Relaxed crystal structures

Sr2Au6Ge3 (P-62m), relaxed in r2SCAN:
{"group": "P-62m", "cell": {"a": 7.83, "c": 4.517}, "sites": [["Sr", "2c", "1/3", "2/3", 0], ["Au", "3f", 0.2072, 0, 0], ["Au", "3g", 0.679, 0, 0.5], ["Ge", "3g", 0.353, 0, 0.5]]}

Sr2Au6Ge3 (R-3c), relaxed in r2SCAN:
{"group": "R-3c", "cell": {"a": 8.604, "c": 21.785}, "sites": [["Sr", "12c", 0, 0, 0.0918], ["Au", "36f", 0.3143, 0.3307, 0.1823], ["Ge", "18e", 0.1885, 0, 0.25]]}

Sr3Zn2 (Cmmm), relaxed in r2SCAN:
{"group": "Cmmm", "cell": {"a": 4.566, "b": 16.99, "c": 4.688}, "sites": [["Sr", "2a", 0, 0, 0], ["Sr", "4j", 0, 0.3488, 0.5], ["Zn", "4i", 0, 0.2109, 0]]}
